Relaxed structures from a DFT study of these cases:
- bis(tert-butylimido)bis(dimethylamido)molybdenum adsorbed on amorphous WO3 with 4.1 OH per nm² (a model of tungsten's native oxide)
- the reaction O-H* + Mo(NtBu)2(NMe2)2 → O-Mo(NtBu)2(NMe2)* + HNMe2 (Mo(NtBu)2(NMe2)2 = bis(tert-butylimido)bis(dimethylamido)molybdenum) on amorphous WO3 with 4.1 OH per nm² (a model of tungsten's native oxide)
- the reaction O-H* + Mo(NtBu)2(NMe2)2 → O-Mo(NtBu)(NHtBu)(NMe2)2* (Mo(NtBu)2(NMe2)2 = bis(tert-butylimido)bis(dimethylamido)molybdenum) on amorphous WO3 with 4.1 OH per nm² (a model of tungsten's native oxide)
- the reaction Mo(NtBu)2(NMe2)2 → Mo(NtBu)2(NMe2)* + NMe2* (Mo(NtBu)2(NMe2)2 = bis(tert-butylimido)bis(dimethylamido)molybdenum) on amorphous WO3 with 4.1 OH per nm² (a model of tungsten's native oxide)

They can include metastable forms and reference structures, such as a clean host or a free molecule. Learned potentials proposed many of the starting structures, and made any amorphous part.

A slab (C12H36MoN4O75W24), relaxed in r2SCAN+rVV10 with the first 41 atoms held:
152
Lattice="13 0 0 -6.5 11.2583 0 0 0 35" pbc="T T F"
O 9.265 6.312 6
O 4.03 7.802 6.834
O 5.082 1.396 6.901
O 6.802 7.093 6.996
W 8.525 6.497 7.505
O 9.619 2.319 7.848
W 5.19 7.299 7.954
O -4.59 11.031 8.09
O 8.461 4.839 8.161
O -3.351 7.589 8.39
W 5.209 1.922 8.495
O -0.436 8.037 8.542
O 4.078 3.421 8.591
O 6.772 2.964 8.651
O 0 2.267 8.779
O 4.562 5.848 8.786
O 1.914 5.646 9.039
W 8.707 3.062 9.056
O 5.324 8.605 9.173
O 6.236 0.538 9.312
O -2.498 9.728 9.434
O 3.776 1.086 9.534
O 7.17 6.813 9.628
W -1.751 8.041 9.59
W 3.144 4.679 9.686
W -3.952 10.958 9.659
O -5.116 9.355 10.006
O -2.032 6.262 10.066
O 8.383 1.628 10.191
O 9.856 3.882 10.182
O 2.038 3.284 10.321
W 0.402 2.379 10.408
O 1.269 0.734 10.642
O -0.513 4.042 10.75
W 6.707 8.163 10.662
W 7.045 0.512 11.014
O 11.819 1.503 11.228
O 2.555 7.682 11.188
O 1.342 10.29 11.179
O 3.686 5.254 11.292
O -0.996 8.367 11.286
O 5.67 9.826 11.301
W -1.923 4.941 11.442
O 5.273 7.296 11.631
O -3.468 10.376 11.746
O 5.403 0.17 11.783
O 9.248 5.716 12.008
O 7.747 7.887 12.216
W 5.119 11.236 12.203
O -0.983 6.104 12.421
W 3.582 7.049 12.371
O 7.289 1.665 12.534
O 3.223 1.63 12.678
O 3.461 10.99 12.735
O 0.584 2.732 12.769
O 10.646 3.723 12.765
W 3.845 0.083 12.995
W -0.66 8.197 13.17
W 8.797 6.808 13.341
O -2.686 7.709 13.309
O 1.053 8.82 13.319
O 2.291 6.126 13.518
O 3.63 8.481 13.548
O 6.144 11.236 13.618
O -1.35 9.686 13.742
O 4.603 5.823 14.014
O 7.261 5.862 13.986
O 5.312 0.922 14.247
W 6.803 1.885 14.328
O 8.68 2.886 14.413
W 0.735 3.239 14.43
O 6.097 3.485 14.355
O 2.574 3.618 14.364
W 2.455 9.841 14.389
O 7.981 0.068 14.493
O -3.798 10.776 14.456
O 9.716 5.442 14.598
O 11.101 1.851 14.685
W 10.219 3.697 14.676
O -0.761 4.263 14.668
H -0.743 6.211 14.676
O -0.494 7.154 14.726
O -4.644 8.116 14.95
W 3.023 5.334 15.08
W 6.06 5.489 15.339
O 4.062 10.522 15.301
O 0.558 1.794 15.437
W 11.911 0.49 15.641
O 1.926 9.04 15.822
W -4.464 9.655 15.818
O 1.31 4.672 15.966
O -6.103 10.573 16.038
O 4.397 4.699 16.114
O 5.999 7.002 16.11
H 2.281 7.647 16.113
O 7.086 1.849 16.241
O 2.761 6.761 16.184
H 3.017 1.476 16.283
H 0.702 5.295 16.382
O 10.357 3.592 16.542
H 7.207 3.607 16.636
O 7.101 4.583 16.592
H 7.548 1.11 16.651
H 4.265 2.647 16.731
O -2.955 9.665 16.712
H 4.578 0.912 16.896
C 3.82 1.689 16.992
H 10.727 2.831 17.026
O 11.51 1.035 17.219
H -0.729 7.918 17.235
H -0.281 10.379 17.191
H 7.732 6.757 17.542
H -3.588 7.317 17.535
H 5.864 8.578 17.692
N -5.033 8.861 17.784
H 1.301 2.432 17.872
C 8.43 7.465 17.987
H 1.273 10.104 18.004
H 0.783 7.588 18.106
C -0.275 7.84 18.224
C 0.211 10.304 18.164
H 2.45 3.718 18.292
C 6.615 9.037 18.337
C 3.276 1.722 18.421
H 6.394 10.099 18.443
C 2.112 2.71 18.546
N 2.785 0.401 18.72
H 0.101 11.25 18.696
H -0.767 7.038 18.78
Mo -3.473 9.938 18.936
C -0.418 9.168 18.981
H 8.497 7.242 19.059
H 4.764 3.095 19.174
N -1.816 9.434 19.187
H 5.204 1.384 19.345
H 6.565 8.571 19.324
C 4.383 2.098 19.408
H 1.729 2.717 19.568
H 1.326 8.875 20.234
H 4.001 2.095 20.431
C 0.258 9.072 20.353
H -5.632 11.218 20.551
N -4.305 9.602 20.673
H -0.182 8.263 20.938
H 0.132 10.005 20.904
H -2.999 8.048 21.189
C -5.364 10.415 21.234
H 6.736 9.818 21.437
C -3.861 8.576 21.593
H 8.342 7.845 21.789
H -5.04 10.854 22.188
H -3.581 9.021 22.559

A slab (C12H36MoN4O75W24), relaxed in r2SCAN+rVV10 with the first 41 atoms held:
152
Lattice="13 0 0 -6.5 11.2583 0 0 0 35" pbc="T T F"
O 9.265 6.312 6
O 4.03 7.802 6.834
O 5.082 1.396 6.901
O 6.802 7.093 6.996
W 8.525 6.497 7.505
O 9.619 2.319 7.848
W 5.19 7.299 7.954
O -4.59 11.031 8.09
O 8.461 4.839 8.161
O -3.351 7.589 8.39
W 5.209 1.922 8.495
O -0.436 8.037 8.542
O 4.078 3.421 8.591
O 6.772 2.964 8.651
O 0 2.267 8.779
O 4.562 5.848 8.786
O 1.914 5.646 9.039
W 8.707 3.062 9.056
O 5.324 8.605 9.173
O 6.236 0.538 9.312
O -2.498 9.728 9.434
O 3.776 1.086 9.534
O 7.17 6.813 9.628
W -1.751 8.041 9.59
W 3.144 4.679 9.686
W -3.952 10.958 9.659
O -5.116 9.355 10.006
O -2.032 6.262 10.066
O 8.383 1.628 10.191
O 9.856 3.882 10.182
O 2.038 3.284 10.321
W 0.402 2.379 10.408
O 1.269 0.734 10.642
O -0.513 4.042 10.75
W 6.707 8.163 10.662
W 7.045 0.512 11.014
O 11.819 1.503 11.228
O 2.555 7.682 11.188
O 1.342 10.29 11.179
O 3.686 5.254 11.292
O -0.996 8.367 11.286
O 5.694 9.835 11.326
W -1.928 4.936 11.447
O 5.273 7.298 11.65
O 5.379 0.173 11.746
O -3.504 10.406 11.779
O 9.239 5.724 12.03
O 7.754 7.868 12.185
W 5.133 11.239 12.231
O -1.007 6.113 12.441
W 3.578 7.027 12.36
O 7.235 1.673 12.516
O 3.27 1.71 12.616
O 3.48 10.956 12.724
O 10.638 3.741 12.781
W 3.884 0.159 12.941
O 0.646 2.836 12.879
W -0.722 8.157 13.177
W 8.736 6.791 13.364
O 0.993 8.68 13.361
O 2.384 5.994 13.484
O -2.72 7.671 13.451
O 3.573 8.434 13.582
O -1.4 9.686 13.661
O 6.133 11.216 13.681
O 4.667 5.827 14.12
O 7.253 5.846 14.056
O 5.308 0.909 14.249
W 6.803 1.88 14.334
O 8.623 2.893 14.327
O 7.943 0.002 14.422
O 6.075 3.461 14.423
W 2.409 9.768 14.436
O -3.747 10.947 14.497
W 0.72 3.259 14.56
O 10.946 1.769 14.664
W 10.153 3.707 14.695
O 9.68 5.452 14.654
O 2.606 3.5 14.757
O -0.902 4.08 14.797
O -0.56 7.164 14.832
O 8.133 8.225 14.779
W 3.1 5.308 15.122
H -1.375 6.694 15.07
O 3.968 10.465 15.34
H 0.494 5.811 15.414
O 0.427 1.784 15.517
W 6.106 5.458 15.49
O 1.114 5.058 15.559
W -4.699 9.818 15.554
W 11.755 0.506 15.671
O 1.819 9.009 15.863
O 6.693 10.489 16.13
O 7.158 1.777 16.224
O 4.453 4.683 16.223
O 2.895 6.755 16.22
H 2.308 7.559 16.206
O 6.12 6.948 16.3
O 10.148 3.499 16.549
H 7.653 1.034 16.584
O 7.202 4.505 16.644
H 7.322 3.531 16.659
H -2.646 7.194 16.869
H -0.884 9.01 16.903
O -3.764 9.556 16.944
H 3.934 0.571 17.093
H 10.547 2.769 17.06
O 11.322 1.062 17.234
H 3.996 2.278 17.581
H -1.475 6.165 17.725
H 0.176 7.906 17.793
C 4.22 1.255 17.894
C -2.271 6.911 17.868
C -0.623 8.65 17.91
H 5.297 1.171 18.04
H 1.62 0.341 18.238
H 6.69 8.716 18.161
H -3.09 6.444 18.41
H -0.226 9.49 18.483
N -1.768 8.067 18.574
H 1.706 2.053 18.696
H 7.328 6.399 18.84
C 1.969 1.037 19.001
C 3.482 0.909 19.195
C 6.418 8.964 19.186
H 5.35 8.765 19.306
H 6.599 10.026 19.353
N -2.668 10.823 19.577
H 1.447 0.806 19.932
C 7.016 6.627 19.861
Mo -2.764 9.104 19.937
H 3.703 2.89 20.049
H 5.959 6.368 19.96
N -4.364 8.395 20.033
C 7.231 8.115 20.167
C 3.943 1.857 20.31
H 5.022 1.781 20.453
H 7.594 6.008 20.55
H 3.448 1.607 21.25
C 6.815 8.427 21.609
N -1.907 8.889 21.7
H 5.757 8.199 21.756
H 6.979 9.484 21.827
H -1.058 10.794 21.835
H -2.661 6.94 21.896
H 7.403 7.834 22.311
C -1.153 9.886 22.426
C -2.075 7.667 22.458
H -1.101 7.216 22.693
H -0.146 9.516 22.667
H -2.589 7.862 23.411
H -1.644 10.134 23.378

A slab (C12H36MoN4O75W24), relaxed in r2SCAN+rVV10 with the first 41 atoms held:
152
Lattice="13 0 0 -6.5 11.2583 0 0 0 35" pbc="T T F"
O 9.265 6.312 6
O 4.03 7.802 6.834
O 5.082 1.396 6.901
O 6.802 7.093 6.996
W 8.525 6.497 7.505
O 9.619 2.319 7.848
W 5.19 7.299 7.954
O -4.59 11.031 8.09
O 8.461 4.839 8.161
O -3.351 7.589 8.39
W 5.209 1.922 8.495
O -0.436 8.037 8.542
O 4.078 3.421 8.591
O 6.772 2.964 8.651
O 0 2.267 8.779
O 4.562 5.848 8.786
O 1.914 5.646 9.039
W 8.707 3.062 9.056
O 5.324 8.605 9.173
O 6.236 0.538 9.312
O -2.498 9.728 9.434
O 3.776 1.086 9.534
O 7.17 6.813 9.628
W -1.751 8.041 9.59
W 3.144 4.679 9.686
W -3.952 10.958 9.659
O -5.116 9.355 10.006
O -2.032 6.262 10.066
O 8.383 1.628 10.191
O 9.856 3.882 10.182
O 2.038 3.284 10.321
W 0.402 2.379 10.408
O 1.269 0.734 10.642
O -0.513 4.042 10.75
W 6.707 8.163 10.662
W 7.045 0.512 11.014
O 11.819 1.503 11.228
O 2.555 7.682 11.188
O 1.342 10.29 11.179
O 3.686 5.254 11.292
O -0.996 8.367 11.286
O 5.667 9.823 11.301
W -1.92 4.942 11.442
O 5.266 7.298 11.637
O -3.47 10.39 11.743
O 5.407 0.172 11.781
O 9.236 5.701 12.009
O 7.742 7.869 12.213
W 5.111 11.235 12.199
O -0.988 6.106 12.424
W 3.577 7.049 12.375
O 7.294 1.668 12.534
O 3.258 1.678 12.6
O 3.454 10.995 12.736
O 0.585 2.716 12.757
O 10.649 3.721 12.763
W 3.838 0.127 12.972
W -0.677 8.212 13.176
W 8.794 6.791 13.344
O -2.697 7.703 13.309
O 1.035 8.834 13.334
O 2.305 6.116 13.534
O 3.614 8.484 13.553
O 6.136 11.239 13.613
O -1.384 9.699 13.73
O 7.263 5.884 14.044
O 4.617 5.839 14.06
O 5.303 0.943 14.238
W 6.807 1.891 14.324
O 2.578 3.615 14.335
O 8.691 2.873 14.427
W 0.739 3.233 14.415
O 6.117 3.496 14.354
W 2.454 9.844 14.406
O -3.855 10.896 14.418
O 7.973 0.07 14.506
O 9.724 5.432 14.593
O 11.127 1.868 14.68
W 10.234 3.682 14.674
O -0.735 4.28 14.657
H -0.749 6.228 14.691
O -0.513 7.175 14.737
O -4.662 8.16 14.926
W 3.035 5.312 15.095
O 4.057 10.536 15.302
O 0.574 1.793 15.432
W 6.064 5.48 15.393
W 11.931 0.485 15.643
O 1.931 9.039 15.84
W -4.411 9.7 15.76
O 1.345 4.607 16.009
O -6.108 10.583 16.025
O 4.4 4.642 16.122
H 2.281 7.623 16.126
H 3.392 1.897 16.215
O 7.069 1.852 16.243
O 2.749 6.734 16.201
O 6.001 6.971 16.208
H 0.74 5.226 16.435
O 10.386 3.601 16.542
O -2.84 9.661 16.493
H 7.56 1.127 16.645
H 7.218 3.575 16.639
O 7.111 4.553 16.621
H 4.542 0.647 16.715
H 10.752 2.832 17.019
C 3.882 1.429 17.077
O 11.526 1.045 17.218
H -0.124 10.488 17.239
H -0.76 8.105 17.416
H 4.479 2.201 17.578
H 1.502 2.421 17.635
H 7.917 6.935 17.574
H -3.4 7.517 17.597
H 6.049 8.623 17.732
N -4.873 9.035 17.836
N 2.883 0.888 17.989
C -4.39 7.641 18.035
H 1.326 10.264 18.236
C 0.258 10.496 18.262
H 0.685 7.776 18.393
C -0.367 8.071 18.433
C 6.754 9.159 18.368
H 6.465 10.206 18.428
C 1.998 1.937 18.481
H 6.612 0.23 18.694
Mo -3.502 10.385 18.831
H 2.576 2.702 19.016
H -0.921 7.324 19.007
H 1.243 1.522 19.145
H 8.669 7.421 19.106
C -0.493 9.449 19.096
N -1.885 9.812 19.122
H 6.726 8.74 19.377
N -4.344 10.584 20.36
H 1.116 9.129 20.511
C 0.06 9.411 20.523
H -0.031 10.39 20.995
H -0.486 8.683 21.125
H -2.924 8.761 21.707
H -4.637 8.31 21.768
C -4.274 10.448 21.799
H -2.241 11.176 21.906
H 3.03 1.186 22.049
H 6.592 10.11 21.987
H 0.568 0.549 22.121
C -3.889 9.007 22.151
C 3.284 0.162 22.329
C -5.649 10.787 22.383
H -3.825 8.883 23.234
H 3.344 0.103 23.418
H -5.636 10.697 23.472

A slab (C12H36MoN4O75W24), relaxed in r2SCAN+rVV10 with the first 41 atoms held:
152
Lattice="13 0 0 -6.5 11.2583 0 0 0 35" pbc="T T F"
O 9.265 6.312 6
O 4.03 7.802 6.834
O 5.082 1.396 6.901
O 6.802 7.093 6.996
W 8.525 6.497 7.505
O 9.619 2.319 7.848
W 5.19 7.299 7.954
O -4.59 11.031 8.09
O 8.461 4.839 8.161
O -3.351 7.589 8.39
W 5.209 1.922 8.495
O -0.436 8.037 8.542
O 4.078 3.421 8.591
O 6.772 2.964 8.651
O 0 2.267 8.779
O 4.562 5.848 8.786
O 1.914 5.646 9.039
W 8.707 3.062 9.056
O 5.324 8.605 9.173
O 6.236 0.538 9.312
O -2.498 9.728 9.434
O 3.776 1.086 9.534
O 7.17 6.813 9.628
W -1.751 8.041 9.59
W 3.144 4.679 9.686
W -3.952 10.958 9.659
O -5.116 9.355 10.006
O -2.032 6.262 10.066
O 8.383 1.628 10.191
O 9.856 3.882 10.182
O 2.038 3.284 10.321
W 0.402 2.379 10.408
O 1.269 0.734 10.642
O -0.513 4.042 10.75
W 6.707 8.163 10.662
W 7.045 0.512 11.014
O 11.819 1.503 11.228
O 2.555 7.682 11.188
O 1.342 10.29 11.179
O 3.686 5.254 11.292
O -0.996 8.367 11.286
O 5.694 9.832 11.331
W -1.932 4.947 11.455
O 5.28 7.292 11.651
O 5.389 0.206 11.763
O -3.476 10.376 11.751
O 9.294 5.762 12.06
O 7.787 7.842 12.136
W 5.142 11.239 12.232
O -0.973 6.111 12.434
W 3.585 7.038 12.363
O 7.29 1.681 12.519
O 3.492 10.959 12.736
O 3.183 1.61 12.756
O 0.66 2.864 12.842
O 10.648 3.747 12.796
W 3.861 0.068 12.999
W -0.662 8.145 13.167
W 8.772 6.862 13.39
O 1.057 8.662 13.367
O 2.409 6.002 13.49
O -2.653 7.692 13.476
O 3.611 8.445 13.581
O -1.289 9.696 13.641
O 6.144 11.228 13.68
O 4.697 5.841 14.124
O 7.306 5.88 14.077
O 5.337 0.932 14.23
W 6.825 1.901 14.315
O 7.978 0.003 14.441
O 8.652 2.917 14.367
O 6.103 3.486 14.395
W 0.755 3.277 14.524
W 2.443 9.771 14.451
O -3.62 10.713 14.527
O 8.131 8.358 14.592
O 10.971 1.772 14.683
O 2.639 3.514 14.729
W 10.181 3.739 14.709
O 9.72 5.483 14.681
O -0.867 4.09 14.787
O -0.509 7.162 14.835
H -1.315 6.66 15.035
W 3.136 5.313 15.129
H 0.537 5.811 15.442
O 4.022 10.461 15.352
O 0.474 1.792 15.465
W 6.142 5.475 15.483
W 11.814 0.509 15.644
O 1.154 5.053 15.571
W -4.608 9.695 15.798
O 1.852 9.017 15.881
H -1.492 10.895 16.021
H 3.325 1.397 16.186
O 7.137 1.784 16.226
O 4.484 4.679 16.22
O 2.929 6.761 16.227
H 2.338 7.562 16.218
O 6.807 10.499 16.153
O 6.142 6.959 16.303
H 7.716 1.092 16.562
H 7.321 3.529 16.642
O 10.215 3.507 16.563
O 7.219 4.507 16.643
H -1.773 9.316 16.784
C -1.878 10.396 16.911
H 10.634 2.767 17.044
O -4.237 8.517 17.059
N -3.295 10.763 17.136
C 3.088 0.967 17.165
O 11.433 1.072 17.223
H -2.246 6.737 17.158
H 2.076 1.256 17.449
H -1.274 10.707 17.77
H 3.794 1.376 17.895
H -1.137 5.587 17.927
H -0.758 7.323 17.938
C -1.565 6.59 18
H 5.449 8.782 17.965
H 8.842 5.863 18.514
H 5.099 10.344 18.738
C 5.216 9.274 18.91
Mo -3.759 9.539 18.968
H 6.731 7.015 19.227
H 9.933 4.706 19.287
C -2.346 6.744 19.314
H 4.27 8.872 19.282
C 9.522 5.716 19.355
N -2.876 8.084 19.367
N -5.451 9.588 19.433
C 6.324 9.015 19.938
N -2.952 10.903 20.124
H 5.505 0.442 20.198
H 3.295 1.742 20.24
C 6.486 7.513 20.166
H 1.799 0.787 20.266
H 8.957 5.803 20.284
H -1.109 9.931 20.319
H -0.984 5.546 20.499
C -1.408 6.553 20.511
H -0.59 7.274 20.477
C 2.835 0.811 20.6
H 5.558 7.088 20.557
C -1.587 10.866 20.603
H 7.288 7.324 20.881
H 5.874 10.797 21.093
C 5.994 9.725 21.258
H -1.954 6.692 21.446
H 2.851 0.845 21.699
H 5.064 9.33 21.673
H -1.562 10.956 21.698
H 6.795 9.571 21.982

A slab (C12H36MoN4O75W24), relaxed in r2SCAN+rVV10 with the first 41 atoms held:
152
Lattice="13 0 0 -6.5 11.2583 0 0 0 35" pbc="T T F"
O 9.265 6.312 6
O 4.03 7.802 6.834
O 5.082 1.396 6.901
O 6.802 7.093 6.996
W 8.525 6.497 7.505
O 9.619 2.319 7.848
W 5.19 7.299 7.954
O -4.59 11.031 8.09
O 8.461 4.839 8.161
O -3.351 7.589 8.39
W 5.209 1.922 8.495
O -0.436 8.037 8.542
O 4.078 3.421 8.591
O 6.772 2.964 8.651
O 0 2.267 8.779
O 4.562 5.848 8.786
O 1.914 5.646 9.039
W 8.707 3.062 9.056
O 5.324 8.605 9.173
O 6.236 0.538 9.312
O -2.498 9.728 9.434
O 3.776 1.086 9.534
O 7.17 6.813 9.628
W -1.751 8.041 9.59
W 3.144 4.679 9.686
W -3.952 10.958 9.659
O -5.116 9.355 10.006
O -2.032 6.262 10.066
O 8.383 1.628 10.191
O 9.856 3.882 10.182
O 2.038 3.284 10.321
W 0.402 2.379 10.408
O 1.269 0.734 10.642
O -0.513 4.042 10.75
W 6.707 8.163 10.662
W 7.045 0.512 11.014
O 11.819 1.503 11.228
O 2.555 7.682 11.188
O 1.342 10.29 11.179
O 3.686 5.254 11.292
O -0.996 8.367 11.286
O 5.695 9.838 11.327
W -1.927 4.937 11.447
O 5.274 7.297 11.649
O 5.377 0.179 11.745
O -3.503 10.405 11.777
O 9.241 5.729 12.034
O 7.754 7.871 12.187
W 5.138 11.24 12.233
O -1.006 6.115 12.443
W 3.579 7.025 12.358
O 7.238 1.673 12.513
O 3.261 1.708 12.621
O 3.485 10.956 12.725
O 10.636 3.745 12.783
W 3.881 0.158 12.94
O 0.639 2.843 12.883
W -0.722 8.157 13.178
W 8.735 6.795 13.367
O 0.994 8.676 13.358
O 2.384 5.997 13.484
O -2.721 7.673 13.463
O 3.578 8.434 13.577
O -1.398 9.689 13.653
O 6.141 11.212 13.685
O 4.665 5.824 14.119
O 7.251 5.849 14.055
O 5.31 0.909 14.24
W 6.805 1.879 14.33
O 8.622 2.891 14.326
O 7.944 -0.001 14.421
O 6.074 3.46 14.419
W 2.414 9.768 14.428
O -3.745 10.936 14.495
W 0.716 3.264 14.563
O 10.95 1.768 14.654
W 10.149 3.709 14.697
O 9.673 5.452 14.659
O 2.601 3.502 14.761
O -0.909 4.081 14.806
O -0.559 7.176 14.843
O 8.123 8.232 14.782
W 3.097 5.309 15.122
H -1.384 6.74 15.108
O 3.975 10.464 15.333
H 0.488 5.821 15.396
O 0.426 1.787 15.52
O 1.108 5.068 15.549
W 6.105 5.454 15.488
W -4.7 9.82 15.565
W 11.756 0.508 15.665
O 1.838 9.003 15.856
O 7.144 1.776 16.222
O 4.453 4.677 16.22
O 2.898 6.749 16.23
H 2.324 7.564 16.206
O 6.695 10.497 16.152
O 6.112 6.943 16.3
O 10.14 3.486 16.547
H 7.607 1.024 16.606
H 7.327 3.526 16.648
O 7.199 4.5 16.642
H 4.263 2.169 16.786
H 4.408 0.405 16.924
O -3.755 9.541 16.945
H 2.816 1.184 17.048
H 10.538 2.754 17.057
O 11.313 1.063 17.227
H -2.822 7.273 17.156
C 3.878 1.283 17.295
H -1.227 9.244 17.28
H -1.495 6.114 17.436
H 0.118 8.11 17.479
C -2.238 6.756 17.92
C -0.636 8.69 18.012
H 6.531 8.658 18.221
H -2.912 6.115 18.49
H 5.942 2.475 18.694
H -0.129 9.404 18.666
H 6.088 0.707 18.813
C 4.047 1.424 18.81
H 3.638 3.556 18.797
C -1.535 7.768 18.837
H 6.248 10.98 18.934
H 7.815 7.675 18.953
H 2.205 2.54 19.061
C 5.531 1.578 19.163
C 7.058 8.43 19.157
C 3.267 2.655 19.292
H 0.078 6.423 19.386
N 3.527 0.259 19.473
N -2.536 8.531 19.536
N -5.338 9.621 19.712
H 6.314 8.008 19.847
C -0.696 7.017 19.879
C 6.707 10.695 19.89
Mo -3.431 9.935 20.094
H 5.656 1.654 20.244
H 0.689 0.319 20.313
H 3.374 2.782 20.371
H -1.328 6.348 20.466
H -0.215 7.724 20.557
H 5.898 10.389 20.568
N -3.147 10.033 22.044
H 3.194 0.858 22.17
H -2.867 7.968 22.256
C -3.149 11.256 22.816
C -2.897 8.868 22.866
H 4.306 0.125 23.347
H -1.939 8.965 23.397
H -3.682 8.748 23.626
H -3.943 11.24 23.576

A slab (C12H36MoN4O75W24), relaxed in r2SCAN+rVV10 with the first 41 atoms held:
152
Lattice="13 0 0 -6.5 11.2583 0 0 0 35" pbc="T T F"
O 9.265 6.312 6
O 4.03 7.802 6.834
O 5.082 1.396 6.901
O 6.802 7.093 6.996
W 8.525 6.497 7.505
O 9.619 2.319 7.848
W 5.19 7.299 7.954
O -4.59 11.031 8.09
O 8.461 4.839 8.161
O -3.351 7.589 8.39
W 5.209 1.922 8.495
O -0.436 8.037 8.542
O 4.078 3.421 8.591
O 6.772 2.964 8.651
O 0 2.267 8.779
O 4.562 5.848 8.786
O 1.914 5.646 9.039
W 8.707 3.062 9.056
O 5.324 8.605 9.173
O 6.236 0.538 9.312
O -2.498 9.728 9.434
O 3.776 1.086 9.534
O 7.17 6.813 9.628
W -1.751 8.041 9.59
W 3.144 4.679 9.686
W -3.952 10.958 9.659
O -5.116 9.355 10.006
O -2.032 6.262 10.066
O 8.383 1.628 10.191
O 9.856 3.882 10.182
O 2.038 3.284 10.321
W 0.402 2.379 10.408
O 1.269 0.734 10.642
O -0.513 4.042 10.75
W 6.707 8.163 10.662
W 7.045 0.512 11.014
O 11.819 1.503 11.228
O 2.555 7.682 11.188
O 1.342 10.29 11.179
O 3.686 5.254 11.292
O -0.996 8.367 11.286
O 5.668 9.822 11.298
W -1.921 4.942 11.441
O 5.268 7.296 11.634
O -3.47 10.387 11.746
O 5.407 0.171 11.782
O 9.238 5.707 12.011
O 7.739 7.873 12.217
W 5.114 11.235 12.196
O -0.988 6.106 12.424
W 3.578 7.046 12.373
O 7.291 1.675 12.531
O 3.256 1.668 12.616
O 3.457 10.991 12.731
O 0.593 2.724 12.753
O 10.645 3.721 12.76
W 3.84 0.117 12.979
W -0.672 8.209 13.176
W 8.794 6.796 13.347
O -2.697 7.707 13.312
O 1.039 8.828 13.329
O 2.31 6.111 13.53
O 3.619 8.481 13.551
O 6.14 11.241 13.609
O -1.377 9.697 13.733
O 7.267 5.877 14.043
O 4.623 5.833 14.059
O 5.308 0.936 14.242
W 6.81 1.882 14.324
O 8.689 2.876 14.425
W 0.742 3.24 14.412
O 6.114 3.485 14.368
O 2.584 3.612 14.35
W 2.46 9.843 14.398
O -3.839 10.878 14.433
O 7.979 0.071 14.49
O 9.726 5.434 14.593
O 11.122 1.867 14.67
W 10.233 3.684 14.672
O -0.74 4.278 14.651
H -0.754 6.226 14.682
O -0.509 7.17 14.735
O -4.655 8.153 14.945
W 3.043 5.314 15.095
O 4.059 10.537 15.296
O 0.569 1.8 15.426
W 6.071 5.469 15.393
W 11.928 0.49 15.637
O 1.937 9.044 15.833
W -4.418 9.698 15.779
O 1.332 4.635 15.989
O -6.114 10.59 16.019
O 4.402 4.642 16.127
H 2.296 7.631 16.126
O 7.093 1.826 16.245
H 3.616 1.886 16.232
O 2.767 6.743 16.195
O 6.008 6.96 16.208
H 0.721 5.261 16.394
O 10.386 3.596 16.54
H 7.689 1.157 16.598
H 7.231 3.566 16.633
O 7.119 4.543 16.622
O -2.871 9.654 16.556
H 4.627 0.559 16.83
H 10.761 2.828 17.012
C 3.997 1.39 17.134
O 11.52 1.053 17.211
H 1.72 2.607 17.496
H 7.889 6.948 17.614
H -0.346 8.796 17.579
H 4.601 2.122 17.683
H -3.441 7.558 17.686
H 5.987 8.611 17.685
H 0.089 10.48 17.85
N -4.944 9.053 17.855
N 2.885 0.928 17.954
C 8.555 7.67 18.089
C 6.663 9.159 18.341
C 0.092 9.485 18.302
C 2.046 2.044 18.374
H 6.358 10.202 18.39
H 1.126 9.19 18.491
H 1.169 1.687 18.91
Mo -3.642 10.454 18.866
H 2.614 2.727 19.018
H 8.581 7.464 19.164
H 6.609 8.742 19.349
N -2.062 9.874 19.292
H -1.165 7.376 19.526
C -0.713 9.493 19.606
H 6.356 0.251 20.154
C -0.723 8.091 20.224
N -4.57 10.78 20.317
H 0.296 7.772 20.45
C -0.12 10.508 20.588
H 0.917 10.251 20.816
H -1.307 8.079 21.146
H -0.688 10.522 21.52
H -0.195 0.349 21.672
H 1.926 1.745 21.749
H 6.399 9.846 21.797
C -4.671 10.835 21.755
H 3.498 0.947 21.931
H -4.338 8.713 22.042
H -2.866 9.693 22.091
C -6.155 10.782 22.137
C 2.444 0.905 22.214
C -3.916 9.661 22.382
H 6.727 10.849 23.22
H 2.366 1.003 23.299
H -3.983 9.7 23.472
